Relaxed structures from a DFT study of an extra N atom in amorphous WN

They can include metastable forms, forms that only their symmetry keeps from distorting, and reference structures, such as a clean host or a free molecule. Many lattices were held, and may come from another functional. Learned potentials proposed many of the starting structures, and made any amorphous part.

A cell of the glass with one added N atom (57 N and 56 W atoms), relaxed in r2SCAN:
113
Lattice="10.7631 -0.1921 -0.2054 -0.1986 11.3074 0.1342 -0.212 0.1463 10.7137" pbc="T T T"
N 4.589 7.981 0.053
W 7.737 11.135 0.067
W 0.332 10.504 0.229
W 2.913 -0.011 0.392
W 8.755 8.066 0.443
N 9.788 0.235 0.644
W 6.347 7.074 0.622
N 2.498 6.178 0.698
N 6.871 9.238 0.673
N 7.696 1.713 0.893
W 5.156 4.359 0.89
W 3.057 2.67 0.961
N 8.836 4.188 1.17
W 0.718 6.991 1.245
W 0.45 1.812 1.305
N 10.574 8.763 1.382
W 5.983 0.804 1.613
N 1.588 3.81 1.632
W 3.526 7.701 1.688
N 6.629 5.445 1.848
N 3.45 9.765 1.765
N 3.955 1.047 1.9
W 10.595 4.466 2.023
W 7.301 3.379 2.108
N 1.184 11.243 2.098
W 8.617 0.71 2.542
W 2.891 5.097 2.588
N 10.036 6.347 2.553
W 7.015 9.78 2.568
N 10.293 2.426 2.741
W 1.608 9.242 2.711
W 5.255 6.335 3.142
W 4.53 2.539 3.315
W 7.868 6.569 3.296
W 9.763 8.341 3.342
W 2.45 0.812 3.438
N 8.868 10.139 3.432
N 4.478 8.073 3.539
W 4.415 10.092 3.541
N 7.703 2.117 3.729
W 1.49 3.118 3.73
N 4.602 4.502 3.663
N 8.158 4.566 3.683
N 0.876 7.943 4.252
W 9.431 3.193 4.388
W 0.493 5.884 4.415
W 6.407 0.656 4.494
N 4.351 0.785 4.527
N 2.745 9.526 4.515
N 6.193 9.92 4.522
W 6.493 3.919 4.69
W 2.836 7.419 4.656
N 1.181 0.067 4.848
N 6.467 6.155 4.795
N 8.934 7.208 4.946
W 7.939 9.002 5.046
W 9.713 10.991 5.083
W 3.251 4.632 5.194
N 10.135 1.641 5.556
N 10.196 4.687 5.624
W 1.043 9.443 5.621
N 1.757 3.44 5.818
N 7.864 3.397 6.027
N 2.033 6.064 6.015
W 4.502 2.211 6.13
N 5.035 4.237 6.133
N 7.776 0.353 6.172
W 1.449 1.554 6.166
N 4.35 7.581 6.234
W 5.661 6.083 6.641
W 9.576 6.396 6.67
N -0.012 8.285 7.009
N 7.766 8.926 7.014
N 3.029 1.029 7.126
W 6.939 1.933 7.092
N 2.293 9.683 7.128
W 0.988 4.865 7.157
W 9.504 0.932 7.319
N 7.649 6.027 7.445
W 3.766 8.669 7.597
W 8.786 3.888 7.681
N 5.028 10.206 7.796
N 10.279 2.738 7.911
W 9.744 9.552 7.876
N 5.268 2.545 8.141
W 7.044 10.501 8.088
N 4.513 5.443 8.35
W 4.519 0.653 8.489
N 10.426 5.182 8.497
N 2 3.826 8.574
N 2.433 7.45 8.634
W 7.346 7.793 8.626
W 1.518 10.897 8.562
N 7.947 0.948 8.745
W 0.401 7.34 8.793
N -0.157 0.224 9.008
W 6.388 5.373 9.093
W 0.971 2.165 9.28
W 3.987 3.746 9.348
N 7.791 3.842 9.413
N 8.352 9.463 9.444
N 0.512 9.288 9.453
N 3.212 10.435 9.627
W 3.67 6.571 9.721
N 3.076 1.835 9.844
W 5.176 9.745 9.871
W 6.369 2.563 10.009
W 1.292 4.854 10.2
N 5.643 0.508 10.297
W 9.293 5.048 10.277
N 7.763 6.498 10.282
N 10.03 7.09 10.273
N -0.212 3.292 10.563

A cell of the glass with one added N atom (57 N and 56 W atoms), relaxed in r2SCAN:
113
Lattice="10.777 0.154 -0.0332 0.161 11.4438 -0.1716 -0.0337 -0.1687 10.7485" pbc="T T T"
N 3.773 0.195 0.012
W 5.687 0.568 0.069
W 6.191 4.566 0.091
N 3.112 2.966 0.357
N 0.746 1.187 0.527
W 0.569 5.964 0.539
W 2.311 11.159 0.521
N 5.818 2.551 0.588
N 9.823 7.649 0.586
N 7.879 0.938 0.758
W 4.897 7.195 0.791
W 7.915 10.41 1.029
N 9.313 2.995 1.057
N 0.977 4.186 1.438
W 8.032 7.117 1.405
W 9.765 0.938 1.545
N 2.241 9.245 1.45
N 10.014 10.343 1.52
N 6.2 5.913 1.697
N 5.914 10.918 1.665
W 4.369 3.5 1.834
W 1.851 2.363 1.953
W 7.306 2.438 2.02
N 3.628 5.46 2.001
W 0.357 8.388 1.965
N 9.223 5.526 2.064
N 7.755 8.817 2.33
W 2.89 7.452 2.384
W 5.707 9.029 2.37
N 2.425 0.407 2.506
N 0.935 6.574 2.561
W 10.303 3.818 2.741
N 0.119 1.688 3.077
W 7.505 5.15 3.097
N 5.462 2.269 3.196
W 2.01 4.813 3.196
W 2.366 10.154 3.356
W 4.989 5.984 3.489
W 9.427 10.389 3.516
W 6.58 0.341 3.56
N 8.253 3.343 3.612
N 4.412 10.025 3.648
N 0.57 9.243 3.825
W 10.226 6.101 3.936
W 9.139 1.525 4.185
N 5.953 7.795 4.244
W 8.062 8.02 4.17
N 7.651 10.065 4.377
W 4.006 3.487 4.548
N 8.219 6.016 4.65
W 3.937 8.247 4.592
W 1.442 2.058 4.692
N 5.806 4.541 4.662
W 6.672 2.603 4.916
N 1.187 5.655 4.926
N 1.846 11.36 4.938
W 3.885 0.007 5.298
N 5.869 0.792 5.435
W 10.397 8.562 5.37
N 3.286 1.917 5.521
N 10.457 2.033 5.793
W 0.154 4.054 5.848
W 10.508 11.411 5.838
N 4.523 6.623 5.945
N 2.395 7.895 5.94
W 7.785 11.354 5.885
W 2.658 5.809 6.182
W 2.207 9.83 6.305
W 6.224 7.75 6.373
W 8.947 6.146 6.466
W 5.236 4.58 6.661
N 9.433 9.897 6.67
N 6.691 3.086 6.839
N 9.202 4.212 6.751
N 6.594 9.793 6.79
W 8.76 2.282 6.909
N 6.827 5.853 6.922
W 2.512 2.9 7.171
N 10.238 7.405 7.246
W 4.854 10.583 7.255
N 1.463 4.548 7.396
N 1.006 10.85 7.514
W 3.817 7.704 7.717
N 7.548 0.981 7.893
N 3.386 9.693 7.953
N 4.32 3.118 8.055
N 4.106 5.633 8.145
W 0.215 8.963 8.107
W 8.131 9.645 8.146
N 7.39 7.797 8.214
N 1.71 1.694 8.468
W 0.804 6.083 8.545
W 6.178 2.398 8.555
N 1.862 7.768 8.56
N 5.057 0.667 8.723
W 6.003 6.235 8.784
N 9.782 2.018 8.9
W 9.06 7.036 9.164
W 0.383 0.333 9.335
W 3.425 1.734 9.444
W 8.429 0.402 9.637
N 7.489 3.496 9.615
N 4.819 7.757 9.598
W 3.82 4.295 9.727
N 10.124 5.205 9.713
N 6.963 10.409 9.819
W 9.277 3.446 10.013
N 1.035 9.91 9.963
N 2.205 5.625 10.112
W 6.758 8.371 10.173
N 7.437 6.253 10.259
W 9.936 9.317 10.342
W 2.027 7.783 10.541

A cell of the glass after its guest was taken out (56 N and 56 W atoms), relaxed in r2SCAN:
112
Lattice="10.777 0.154 -0.0332 0.161 11.4438 -0.1716 -0.0337 -0.1687 10.7485" pbc="T T T"
N 3.782 0.202 0.024
W 5.713 0.563 0.053
W 6.175 4.574 0.107
N 3.081 2.959 0.352
N 0.7 1.196 0.526
W 2.299 11.182 0.501
N 7.917 0.946 0.62
N 5.799 2.546 0.556
W 0.577 5.966 0.579
N 9.834 7.636 0.587
W 4.925 7.226 0.774
W 7.923 10.414 1.004
N 9.326 2.992 1.065
W 8.038 7.138 1.397
N 2.239 9.239 1.407
N 0.974 4.191 1.481
W 9.728 0.92 1.551
N 9.987 10.335 1.562
N 5.904 10.889 1.627
N 6.197 5.934 1.704
W 4.332 3.5 1.828
W 7.343 2.44 1.926
W 1.818 2.35 1.961
N 3.614 5.473 2.011
W 0.358 8.423 2.014
N 9.226 5.537 2.07
N 7.723 8.819 2.325
W 2.867 7.45 2.368
W 5.676 9.036 2.389
N 2.355 0.365 2.502
N 0.911 6.591 2.591
W 10.298 3.816 2.773
N 0.069 1.672 3.099
N 5.445 2.316 3.137
W 7.517 5.16 3.085
W 2.007 4.815 3.234
W 2.286 10.099 3.343
W 6.555 0.416 3.499
W 4.968 6.013 3.483
N 8.262 3.311 3.568
W 9.347 10.438 3.597
N 4.353 10.022 3.665
N 0.499 9.349 3.884
W 10.216 6.103 3.951
N 5.933 7.816 4.241
W 8.023 8.049 4.17
W 9.134 1.524 4.306
N 7.525 10.09 4.342
W 3.979 3.516 4.562
N 5.792 4.58 4.629
W 3.927 8.232 4.601
W 1.391 1.95 4.73
N 8.211 6.037 4.652
W 6.676 2.681 4.871
N 1.175 5.657 4.956
N 2.068 11.312 4.974
W 4.001 -0.007 5.296
N 5.777 0.969 5.369
W 10.349 8.603 5.42
N 3.265 1.906 5.459
W 0.189 4.024 5.801
W 7.572 11.402 5.833
N 10.442 1.741 5.883
N 4.555 6.627 5.952
N 2.417 7.885 5.981
W 2.684 5.811 6.197
W 10.158 11.112 6.306
W 6.264 7.791 6.394
W 2.263 9.817 6.36
W 8.968 6.117 6.464
W 5.246 4.606 6.637
N 9.258 4.187 6.712
N 6.719 3.146 6.805
W 8.735 2.265 6.94
N 6.863 5.869 6.901
N 6.7 9.817 6.85
W 2.529 2.893 7.141
N 10.284 7.368 7.216
W 4.93 10.592 7.296
N 1.466 4.517 7.386
N 1.027 10.845 7.495
W 3.892 7.702 7.716
N 7.412 1.051 7.838
W 8.473 9.542 7.913
N 3.445 9.691 7.968
N 4.305 3.132 8.057
N 4.119 5.638 8.147
W 0.332 8.924 8.14
N 7.42 7.804 8.226
N 1.691 1.696 8.442
W 6.165 2.469 8.529
W 0.84 6.057 8.547
N 1.965 7.685 8.589
N 5.052 0.701 8.75
W 6.053 6.222 8.764
N 9.771 2.072 8.901
W 9.096 7.037 9.171
W 0.385 0.369 9.321
W 8.422 0.336 9.438
W 3.397 1.729 9.441
N 7.473 3.537 9.607
N 4.873 7.759 9.583
W 3.8 4.291 9.737
N 10.169 5.197 9.723
N 7.014 10.389 9.786
N 1.032 9.946 9.947
W 9.264 3.47 10.034
N 2.199 5.587 10.142
W 6.779 8.409 10.12
N 7.45 6.284 10.258
W 9.961 9.29 10.348
W 2.036 7.753 10.56

A cell of the glass after its guest was taken out (56 N and 56 W atoms), relaxed in r2SCAN:
112
Lattice="10.777 0.154 -0.0332 0.161 11.4438 -0.1716 -0.0337 -0.1687 10.7485" pbc="T T T"
N 3.755 0.218 0.056
W 5.659 0.593 0.142
W 6.18 4.543 0.105
N 3.076 2.981 0.364
N 0.713 1.189 0.543
W 2.269 11.156 0.486
N 7.979 0.945 0.583
N 5.795 2.549 0.609
W 0.569 5.979 0.568
N 9.837 7.651 0.569
W 4.988 7.243 0.789
W 7.893 10.429 1.015
N 9.33 3.006 1.111
W 8.025 7.204 1.337
N 2.298 9.213 1.344
N 0.966 4.21 1.497
N 9.968 10.33 1.486
W 9.759 0.921 1.554
N 6.187 5.932 1.745
N 5.882 10.912 1.692
W 7.387 2.464 1.919
W 4.322 3.505 1.857
W 1.83 2.374 1.982
N 3.595 5.457 2.047
W 0.402 8.456 1.966
N 9.213 5.572 2.069
W 2.895 7.453 2.346
N 7.726 8.825 2.35
W 5.674 9.052 2.436
N 2.341 0.373 2.492
N 0.914 6.617 2.57
W 10.297 3.833 2.805
N 0.083 1.702 3.112
W 7.546 5.197 3.095
N 5.477 2.342 3.173
W 2.001 4.809 3.255
W 2.323 10.112 3.29
W 6.599 0.427 3.525
W 4.958 6.013 3.512
W 9.371 10.472 3.532
N 8.252 3.349 3.593
N 4.383 10.027 3.718
N 0.526 9.495 3.782
W 10.23 6.128 3.953
W 8.063 8.103 4.211
W 9.136 1.542 4.291
N 5.944 7.805 4.251
N 7.534 10.138 4.324
W 4.003 3.484 4.537
N 5.798 4.573 4.65
W 3.921 8.224 4.608
N 8.23 6.059 4.675
W 1.439 1.959 4.753
W 6.692 2.678 4.907
N 1.166 5.658 4.963
N 2.117 11.313 4.969
W 4.057 -0.01 5.329
W 10.464 8.598 5.285
N 5.829 0.943 5.408
N 3.314 1.898 5.475
N 10.43 1.856 5.886
W 0.112 4.057 5.873
N 4.526 6.578 5.938
W 7.678 11.381 5.889
N 2.412 7.895 5.966
W 2.654 5.802 6.207
W 10.265 11.199 6.173
W 6.24 7.766 6.358
W 2.291 9.833 6.359
W 9.019 6.189 6.492
W 5.247 4.601 6.656
N 6.707 3.121 6.835
N 9.195 4.207 6.785
N 6.744 9.749 6.82
N 6.852 5.902 6.903
W 8.739 2.282 7.014
W 2.462 2.844 7.148
N 10.36 7.573 7.098
W 8.638 9.014 7.257
W 4.989 10.546 7.319
N 1.469 4.502 7.395
N 1.069 10.923 7.483
W 3.885 7.692 7.708
N 7.421 1.007 7.886
N 4.247 3.134 8.043
N 3.471 9.679 7.982
N 4.096 5.626 8.141
W 0.402 9.045 8.131
N 7.337 7.815 8.37
N 1.675 1.712 8.488
W 6.1 2.424 8.54
W 0.735 6.061 8.475
N 1.899 7.68 8.536
N 5.016 0.685 8.772
W 6.038 6.203 8.762
N 9.7 1.992 8.971
W 0.328 0.322 9.324
W 8.98 6.973 9.296
W 8.403 0.184 9.454
W 3.395 1.738 9.466
N 7.447 3.448 9.589
N 4.846 7.737 9.58
W 3.793 4.297 9.737
N 10.134 5.167 9.765
N 6.879 10.444 9.86
N 1.034 9.902 9.961
W 9.227 3.447 10.07
N 2.149 5.582 10.078
W 6.704 8.512 10.113
N 7.357 6.116 10.291
W 9.915 9.3 10.288
W 2.05 7.712 10.512

A cell of the glass with one added N atom (57 N and 56 W atoms), relaxed in r2SCAN:
113
Lattice="10.777 0.154 -0.0332 0.161 11.4438 -0.1716 -0.0337 -0.1687 10.7485" pbc="T T T"
N 3.768 0.219 0.034
W 5.687 0.569 0.062
W 6.193 4.562 0.202
N 3.091 2.975 0.322
N 0.717 1.165 0.489
W 2.285 11.169 0.521
N 7.916 1.053 0.55
N 5.774 2.541 0.582
W 0.598 5.965 0.596
W 4.558 6.977 0.605
N 9.81 7.572 0.572
W 7.944 10.534 0.961
N 9.358 3.021 1.097
W 8.109 6.749 1.383
W 9.711 0.923 1.501
N 1.012 4.186 1.478
N 2.051 9.299 1.502
N 9.995 10.329 1.567
N 5.932 10.868 1.614
N 7.335 8.603 1.704
W 4.3 3.459 1.837
N 6.162 5.977 1.751
W 1.809 2.321 1.937
W 7.358 2.439 1.929
N 3.65 5.497 1.968
W 0.21 8.393 2.06
N 9.391 5.451 2.189
W 5.413 8.975 2.318
W 2.778 7.545 2.417
N 2.388 0.335 2.491
N 0.974 6.596 2.661
W 10.396 3.772 2.81
N 0.106 1.596 3.093
W 7.512 5.096 3.117
N 5.397 2.322 3.168
W 2.019 4.829 3.232
W 4.908 6.045 3.444
W 2.256 10.1 3.407
W 6.489 0.398 3.474
N 8.294 3.275 3.609
W 9.35 10.405 3.575
N 4.396 10.13 3.705
N 5.904 7.828 3.947
W 7.953 8.058 3.878
N 0.445 9.306 3.941
W 10.247 6.159 3.977
W 9.142 1.482 4.245
N 7.499 10.038 4.199
W 4.008 3.554 4.596
N 5.839 4.629 4.592
N 8.254 6.106 4.601
W 3.999 8.286 4.637
W 1.385 2.033 4.724
W 6.674 2.682 4.853
N 1.224 5.712 4.993
N 2.019 11.338 4.993
W 3.931 0.048 5.32
N 5.797 0.958 5.362
N 3.261 1.973 5.506
W 10.273 8.592 5.548
N 10.43 1.702 5.819
W 0.363 4.08 5.808
W 7.597 11.359 5.776
N 4.65 6.738 5.966
N 2.452 7.888 5.989
N 8.38 8.145 5.999
W 2.785 5.85 6.22
W 10.191 11.178 6.269
W 9.007 6.049 6.444
W 6.356 7.871 6.432
W 2.251 9.812 6.365
W 5.357 4.617 6.633
N 9.369 4.16 6.706
N 6.817 3.155 6.778
N 6.67 9.893 6.831
N 6.919 5.912 6.912
W 8.805 2.236 6.975
W 2.518 2.891 7.22
W 4.91 10.639 7.295
N 10.356 7.147 7.368
N 1.56 4.607 7.466
N 1.016 10.821 7.511
W 3.938 7.76 7.712
N 7.402 1.028 7.766
W 8.459 9.479 7.908
N 4.353 3.13 8.026
N 3.443 9.725 7.983
N 4.175 5.642 8.096
W 0.313 8.867 8.124
N 7.315 7.885 8.396
N 1.675 1.683 8.469
W 6.209 2.474 8.488
N 2.017 7.747 8.632
W 0.944 6.104 8.683
N 5.064 0.719 8.765
W 6.059 6.255 8.753
N 9.753 2.078 8.91
W 9.084 7.035 9.216
W 0.349 0.348 9.306
W 8.408 0.331 9.385
W 3.416 1.737 9.44
N 7.444 3.559 9.59
N 4.885 7.772 9.592
W 3.853 4.29 9.705
N 10.188 5.17 9.742
N 6.972 10.376 9.816
N 0.97 9.909 9.948
W 9.239 3.489 10.064
N 2.389 5.736 10.293
N 7.392 6.214 10.271
W 6.74 8.344 10.384
W 9.904 9.263 10.353
W 1.954 7.909 10.612

A cell of the glass after its guest was taken out (56 N and 56 W atoms), relaxed in r2SCAN:
112
Lattice="10.777 0.154 -0.0332 0.161 11.4438 -0.1716 -0.0337 -0.1687 10.7485" pbc="T T T"
N 3.76 0.22 0.016
W 5.678 0.58 0.053
W 6.201 4.58 0.221
N 3.099 2.97 0.36
N 7.936 1.076 0.535
N 0.735 1.151 0.51
W 2.296 11.148 0.532
N 5.775 2.554 0.565
W 0.596 5.955 0.579
N 9.816 7.572 0.581
W 4.642 7.071 0.672
W 7.952 10.557 0.958
N 9.382 3.024 1.084
W 8.112 6.773 1.421
W 9.717 0.924 1.51
N 1.017 4.193 1.514
N 2.098 9.261 1.47
N 9.994 10.328 1.568
N 5.922 10.872 1.603
N 7.392 8.637 1.72
W 4.319 3.488 1.831
N 6.174 5.971 1.794
W 7.36 2.434 1.916
W 1.813 2.325 1.972
N 3.674 5.53 1.963
W 0.251 8.396 2.042
N 9.376 5.441 2.196
W 5.482 8.98 2.328
W 2.797 7.508 2.423
N 2.412 0.344 2.484
N 0.934 6.581 2.623
W 10.387 3.767 2.822
N 0.105 1.59 3.121
N 5.413 2.31 3.147
W 7.514 5.091 3.13
W 2.031 4.854 3.24
W 2.289 10.108 3.386
W 6.51 0.4 3.459
W 4.901 6.071 3.504
N 8.292 3.255 3.591
W 9.344 10.404 3.571
N 4.404 10.123 3.692
W 7.999 8.015 3.948
N 0.497 9.328 3.901
W 10.235 6.138 3.987
N 5.939 7.834 4.063
N 7.513 10.009 4.21
W 9.146 1.486 4.291
W 3.999 3.516 4.572
N 5.811 4.602 4.592
N 8.217 6.087 4.638
W 3.994 8.313 4.638
W 1.369 2.015 4.756
W 6.678 2.679 4.853
N 1.209 5.719 4.992
N 2.049 11.335 4.98
W 3.966 0.042 5.319
N 5.798 0.964 5.347
W 10.333 8.6 5.428
N 3.25 1.952 5.518
W 0.289 4.09 5.826
W 7.561 11.332 5.762
N 10.433 1.657 5.877
N 4.616 6.649 5.922
N 2.469 7.916 5.981
W 2.73 5.867 6.243
W 10.13 11.08 6.298
W 6.294 7.843 6.426
W 2.263 9.841 6.374
W 8.969 6.093 6.459
W 5.297 4.617 6.631
N 9.329 4.182 6.696
N 6.777 3.162 6.775
N 6.708 9.815 6.823
W 8.745 2.234 6.921
N 6.9 5.915 6.912
W 2.519 2.894 7.227
N 10.252 7.345 7.242
W 4.941 10.63 7.297
N 1.525 4.575 7.445
N 1.007 10.847 7.497
W 3.939 7.751 7.715
N 7.379 1.013 7.753
N 4.356 3.149 8.043
W 8.469 9.497 7.953
N 3.459 9.735 7.975
N 4.16 5.663 8.125
W 0.309 8.909 8.13
N 7.356 7.861 8.348
N 1.69 1.683 8.493
W 6.227 2.483 8.495
W 0.87 6.124 8.591
N 2.003 7.742 8.604
N 5.061 0.734 8.758
W 6.067 6.259 8.77
N 9.757 2.061 8.89
W 9.081 7.019 9.215
W 0.343 0.329 9.316
W 8.405 0.345 9.379
W 3.427 1.764 9.451
N 7.451 3.577 9.617
N 4.902 7.793 9.6
W 3.841 4.317 9.718
N 10.188 5.164 9.731
N 6.957 10.393 9.823
W 9.255 3.47 10.042
N 0.987 9.908 9.951
N 2.243 5.626 10.18
N 7.411 6.231 10.295
W 6.776 8.369 10.371
W 9.918 9.254 10.369
W 1.998 7.827 10.581

A cell of the glass with one added N atom (57 N and 56 W atoms), relaxed in r2SCAN:
113
Lattice="10.855 -0.295 0.011 -0.2928 10.752 -0.0325 0.0084 -0.0346 11.2535" pbc="T T T"
W 1.849 2.884 0.093
W 8.283 7.675 0.136
N 1.198 10.308 0.337
N 6.903 9.131 0.371
W 4.709 3.619 0.55
N 6.136 2.06 0.762
W 5.457 7.991 0.99
W 10.245 9.222 1.033
N 0.28 2.021 1.126
N 0.66 7.304 1.071
N 3.419 2.011 1.19
W 1.11 5.311 1.325
W 6.407 5.614 1.325
W 6.506 0.113 1.371
N 8.625 2.986 1.395
N 8.424 5.871 1.428
N 3.553 7.425 1.446
W 9.231 1.008 1.776
N 8.61 8.389 2.138
N 5.325 4.16 2.412
W 9.921 6.915 2.409
W 3.67 5.563 2.55
W 1.952 7.882 2.486
W 6.966 2.664 2.623
W 9.373 4.359 2.6
W 0.771 2.941 2.846
N 6.131 7.746 2.822
N 2.147 4.377 2.873
N 0.244 9.061 2.863
N 3.157 9.631 2.934
W 3.86 0.863 2.961
N 5.965 0.911 3.225
N 1.854 1.172 3.187
W 5.232 9.55 3.432
N 9.858 1.304 3.706
W 0.315 0.068 3.819
N 7.915 4.302 3.959
W 1.029 5.835 4.023
W 7.576 8.227 3.977
W 7.897 0.465 4.066
N 10.616 3.808 4.132
N 4.687 5.929 4.324
N 3.977 2.497 4.45
W 5.22 3.985 4.495
N 1.717 7.78 4.546
N 9.069 9.524 4.454
W 10.543 7.974 4.809
W 2.873 9.413 4.903
N 6.467 9.735 5.07
W 2.372 1.303 5.203
W 8.643 5.783 5.254
W 3.321 6.651 5.391
W 7.614 2.889 5.515
W 10.284 2.33 5.565
N 2.033 5.116 5.639
N 7.252 7.067 5.588
N 0.566 0.853 5.798
N 10.631 6.119 5.804
N 8.584 1.127 6.113
W 3.163 3.54 6.064
N 6.281 4.393 6.16
W 9.552 10.271 6.21
N 3.452 -0.038 6.447
N 9.133 4.072 6.41
W 5.01 9.605 6.398
N 6.112 1.916 6.597
W 0.479 4.609 6.748
N 0.155 9.226 6.884
W 6.143 6.221 7.033
N 4.147 5.738 7.064
N 2.388 7.841 7.086
W 7.144 0.417 7.606
W 4.49 1.425 7.635
N -0.002 2.706 7.598
N 5.413 8.225 7.731
N 8.393 9.694 7.7
W 0.475 7.358 7.787
N 2.142 3.925 7.884
N 9.284 7.348 7.948
W 6.594 3.406 8.009
W 1.976 9.709 7.967
W 8.562 5.412 8.174
N 10.671 5.097 8.512
W 7.523 7.943 8.527
W 1.756 1.974 8.57
W 4.044 4.231 8.588
W 3.654 7.039 8.588
N 0.691 0.199 8.815
W 10.062 9.082 8.896
N 3.315 0.439 9.079
N 8.342 3.601 9.07
N 5.067 2.633 9.215
W 4.553 9.495 9.243
N 6.584 10.188 9.317
W 10.277 3.078 9.402
W 1.609 5.165 9.538
N 2.7 8.704 9.609
W 6.103 5.928 9.838
N 8.084 6.349 9.849
N 9.364 1.439 9.913
W 6.009 1.131 10.07
N 4.85 7.531 10.213
W 1.257 7.621 10.335
N 3.227 4.13 10.5
N 10.204 7.996 10.563
W 8.42 -0.239 10.737
W 0.194 0.92 10.709
W 7.881 2.675 10.817
N 0.343 4.344 10.941
N 6.526 4.275 11.008
W 3.016 0.493 11.074
W 3.686 6.054 11.177
N 4.619 10.515 11.181

A cell of the glass after its guest was taken out (56 N and 56 W atoms), relaxed in r2SCAN:
112
Lattice="10.855 -0.295 0.011 -0.2928 10.752 -0.0325 0.0084 -0.0346 11.2535" pbc="T T T"
W 2.013 3.005 0.136
W 8.343 7.692 0.065
N 6.965 9.192 0.302
N 1.253 10.349 0.343
W 4.586 3.451 0.667
N 6.13 2.051 0.817
W 5.553 8.021 0.759
W 10.28 9.216 1.034
N 0.745 7.385 1.106
N 0.386 2.026 1.22
W 1.192 5.363 1.337
W 6.506 5.596 1.266
N 8.423 5.832 1.33
W 6.456 0.071 1.449
N 3.451 1.889 1.44
N 8.795 2.902 1.407
N 3.596 7.6 1.548
W 9.252 1.002 1.923
N 8.585 8.3 2.071
W 9.935 6.843 2.338
N 5.364 4.138 2.436
W 7.037 2.692 2.621
W 9.66 4.213 2.618
N 5.955 7.02 2.631
W 1.927 8.04 2.596
W 3.797 5.798 2.709
W 1.06 2.86 2.881
N 2.202 4.581 2.942
N 0.162 9.131 2.918
N 6.017 1.006 3.212
W 3.83 0.851 3.308
W 4.736 8.497 3.307
N 3.051 9.689 3.267
N 1.751 1.017 3.382
W 7.407 8.146 3.689
W 10.851 -0.12 3.781
N 8.058 4.227 3.855
W 1.032 5.881 4.042
W 7.789 0.392 4.163
N -0.054 4.002 4.175
N 3.66 2.559 4.394
W 5.205 3.673 4.541
N 4.594 5.482 4.48
N 8.827 9.432 4.48
N 6.181 9.502 4.475
N 1.607 7.771 4.595
W 10.409 7.976 4.788
W 8.574 5.671 5.185
W 3.413 6.696 5.419
N 7.281 7.077 5.38
N 4.196 0.267 5.528
W 2.302 1.126 5.475
W 7.731 2.89 5.459
W 2.695 9.251 5.463
W 10.329 2.315 5.623
N 0.354 0.821 5.731
N 2.039 5.223 5.694
N 10.526 6.137 5.727
N 8.615 1.105 6.104
N 6.37 4.42 6.077
W 5.139 9.489 6.126
W 2.844 3.411 6.186
W 9.48 10.048 6.229
N 6.109 1.994 6.537
N 9.142 4.116 6.459
W 0.433 4.681 6.766
W 6.182 6.28 6.905
N 0.156 9.269 6.94
N 4.213 5.799 7.07
N 2.352 7.915 7.077
W 4.39 1.304 7.445
W 7.159 0.47 7.512
N -0.029 2.747 7.653
N 5.495 8.351 7.732
W 0.492 7.373 7.833
N 8.359 9.774 7.794
W 6.674 3.437 7.91
N 2.089 3.991 7.963
N 9.332 7.399 7.953
W 1.918 9.852 7.994
W 8.601 5.458 8.16
W 4.067 4.241 8.484
W 7.533 7.949 8.49
W 1.762 1.983 8.582
N 10.693 5.146 8.578
W 3.701 7.101 8.585
N 0.65 0.297 8.89
N 5.122 2.648 8.947
W 10.062 9.128 8.946
N 3.348 0.533 9.114
N 8.339 3.665 9.095
W 4.541 9.621 9.159
N 6.59 10.425 9.309
W 10.253 3.12 9.478
W 1.664 5.205 9.588
N 2.772 8.769 9.576
W 6.076 5.98 9.793
N 8.064 6.365 9.808
N 9.349 1.522 10.046
W 5.962 1.262 10.085
N 4.859 7.604 10.168
W 1.333 7.714 10.323
N 3.414 4.236 10.454
N 10.259 8.004 10.566
W 0.217 1.005 10.83
W 8.449 -0.103 10.854
W 7.792 2.883 10.91
N 6.299 4.249 10.89
N 0.409 4.368 10.99
W 3.082 0.572 11.141
W 3.666 6.166 11.202
N 4.651 10.512 11.177
